Relaxed surfaces of Zn2LiGaO4 (Pmn21)

Miller indices refer to the conventional cell with roughly a = 6.4 Å, b = 5.5 Å, c = 5.1 Å. A slab's termination, or an adsorbate's site, needn't be the most stable one. Unless it was free, the lattice is the bulk crystal's, which may come from another functional.

A (110) slab with OH added as an adsorbate (4 Ga, 1 H, 4 Li, 17 O and 8 Zn atoms, net moment 1 μB), relaxed in r2SCAN with the first 18 atoms held:
34
Lattice="5.1148 0 0 0 8.4489 0 0 0 21.7036" pbc="T T F"
Li 2.509 7.72 5.857
O 0.682 7.903 5.876
O 3.163 5.981 6.169
Zn 4.992 6.279 6.293
O 0.604 2.325 6.93
Ga 0.036 0.587 7.126
O 3.28 0.583 7.153
Zn 2.47 2.289 7.156
O 0.705 5.381 7.805
Ga 2.556 5.411 7.775
O 3.15 3.694 8.218
Zn 0.003 3.625 8.251
O 0.586 0.013 8.848
Zn 2.568 8.357 8.921
O 3.158 6.514 9.156
Li 0.019 6.579 9.203
Li 2.576 3.011 10
O 0.601 3.076 10.047
O 3.142 1.144 10.341
Zn 0.018 1.19 10.32
Zn 2.557 6.004 10.95
O 0.591 5.94 10.979
Ga 0.006 4.221 11.38
O 3.27 4.236 11.387
O 0.734 0.538 12.062
Ga 2.603 0.558 12.06
O 3.232 7.292 12.221
Zn 0.012 7.19 12.422
Zn 2.459 3.325 12.884
O 0.629 3.705 13.033
O 3.266 1.714 13.293
Li 5.099 1.887 13.327
H 0.732 5.322 13.742
O 0.824 6.302 13.908

A (110) slab with OH added as an adsorbate (4 Ga, 1 H, 4 Li, 17 O and 8 Zn atoms, net moment 1 μB), relaxed in r2SCAN with the first 18 atoms held:
34
Lattice="5.1148 0 0 0 8.4489 0 0 0 21.7036" pbc="T T F"
Li 2.509 7.72 5.857
O 0.682 7.903 5.876
O 3.163 5.981 6.169
Zn 4.992 6.279 6.293
O 0.604 2.325 6.93
Ga 0.036 0.587 7.126
O 3.28 0.583 7.153
Zn 2.47 2.289 7.156
O 0.705 5.381 7.805
Ga 2.556 5.411 7.775
O 3.15 3.694 8.218
Zn 0.003 3.625 8.251
O 0.586 0.013 8.848
Zn 2.568 8.357 8.921
O 3.158 6.514 9.156
Li 0.019 6.579 9.203
Li 2.576 3.011 10
O 0.601 3.076 10.047
Zn 0.023 1.223 10.269
O 3.172 1.154 10.302
Zn 2.564 5.944 10.956
O 0.591 5.901 11.127
O 3.266 4.185 11.425
Ga 0.009 4.146 11.473
O 0.804 0.504 11.891
Ga 2.651 0.517 11.999
O 3.222 7.242 12.208
Zn 0.033 7.221 12.425
Zn 2.444 3.241 12.907
O 0.614 3.465 13.041
O 3.298 1.639 13.265
Li 0.046 1.58 13.453
O 0.088 7.886 14.204
H 4.342 7.725 14.612

A (110) slab (4 Ga, 4 Li, 16 O and 8 Zn atoms), relaxed in r2SCAN with the first 18 atoms held:
32
Lattice="5.1148 0 0 0 8.4489 0 0 0 21.7036" pbc="T T F"
Li 2.509 7.72 5.857
O 0.682 7.903 5.876
O 3.163 5.981 6.169
Zn 4.992 6.279 6.293
O 0.604 2.325 6.93
Ga 0.036 0.587 7.126
O 3.28 0.583 7.153
Zn 2.47 2.289 7.156
O 0.705 5.381 7.805
Ga 2.556 5.411 7.775
O 3.15 3.694 8.218
Zn 0.003 3.625 8.251
O 0.586 0.013 8.848
Zn 2.568 8.357 8.921
O 3.158 6.514 9.156
Li 0.019 6.579 9.203
Li 2.576 3.011 10
O 0.601 3.076 10.047
Zn 0.011 1.233 10.283
O 3.142 1.128 10.356
O 0.592 5.898 10.984
Zn 2.56 5.967 10.952
O 3.262 4.211 11.398
Ga 5.113 4.181 11.427
O 0.722 0.56 12.05
Zn 5.026 7.302 12.046
Ga 2.592 0.557 12.079
O 3.16 7.267 12.273
Zn 2.436 3.314 12.91
O 0.606 3.611 13.032
O 3.238 1.689 13.33
Li 5.066 1.872 13.346

A (110) slab (4 Ga, 4 Li, 16 O and 8 Zn atoms), relaxed in HSE06+D4 with the first 18 atoms held:
32
Lattice="5.1148 0 0 0 8.4489 0 0 0 21.7036" pbc="T T F"
Li 2.509 7.72 5.857
O 0.682 7.903 5.876
O 3.163 5.981 6.169
Zn 4.992 6.279 6.293
O 0.604 2.325 6.93
Ga 0.036 0.587 7.126
O 3.28 0.583 7.153
Zn 2.47 2.289 7.156
O 0.705 5.381 7.805
Ga 2.556 5.411 7.775
O 3.15 3.694 8.218
Zn 0.003 3.625 8.251
O 0.586 0.013 8.848
Zn 2.568 8.357 8.921
O 3.158 6.514 9.156
Li 0.019 6.579 9.203
Li 2.576 3.011 10
O 0.601 3.076 10.047
O 3.142 1.133 10.347
Zn 0.009 1.236 10.276
Zn 2.555 5.961 10.943
O 0.588 5.897 10.977
O 3.261 4.209 11.385
Ga 5.108 4.183 11.412
O 0.723 0.557 12.036
Zn 5.028 7.299 12.046
Ga 2.589 0.557 12.061
O 3.16 7.272 12.251
Zn 2.436 3.322 12.903
O 0.602 3.607 13.011
O 3.236 1.691 13.305
Li 5.056 1.875 13.312

A (110) slab with OH added as an adsorbate (4 Ga, 1 H, 4 Li, 17 O and 8 Zn atoms, net moment 1 μB), relaxed in HSE06+D4 with the first 18 atoms held:
34
Lattice="5.1148 0 0 0 8.4489 0 0 0 21.7036" pbc="T T F"
Li 2.509 7.72 5.857
O 0.682 7.903 5.876
O 3.163 5.981 6.169
Zn 4.992 6.279 6.293
O 0.604 2.325 6.93
Ga 0.036 0.587 7.126
O 3.28 0.583 7.153
Zn 2.47 2.289 7.156
O 0.705 5.381 7.805
Ga 2.556 5.411 7.775
O 3.15 3.694 8.218
Zn 0.003 3.625 8.251
O 0.586 0.013 8.848
Zn 2.568 8.357 8.921
O 3.158 6.514 9.156
Li 0.019 6.579 9.203
Li 2.576 3.011 10
O 0.601 3.076 10.047
O 3.134 1.15 10.345
Zn 0.007 1.192 10.302
Zn 2.548 6.021 10.943
O 0.58 5.949 10.954
Ga 5.1 4.247 11.322
O 3.256 4.24 11.366
O 0.72 0.563 12.063
Ga 2.59 0.554 12.056
Zn 5.093 7.226 12.341
O 3.175 7.29 12.259
Zn 2.441 3.339 12.853
O 0.602 3.762 13.012
O 3.239 1.733 13.278
Li 5.057 1.906 13.274
H 0.514 5.067 13.654
O 0.501 6.087 13.964
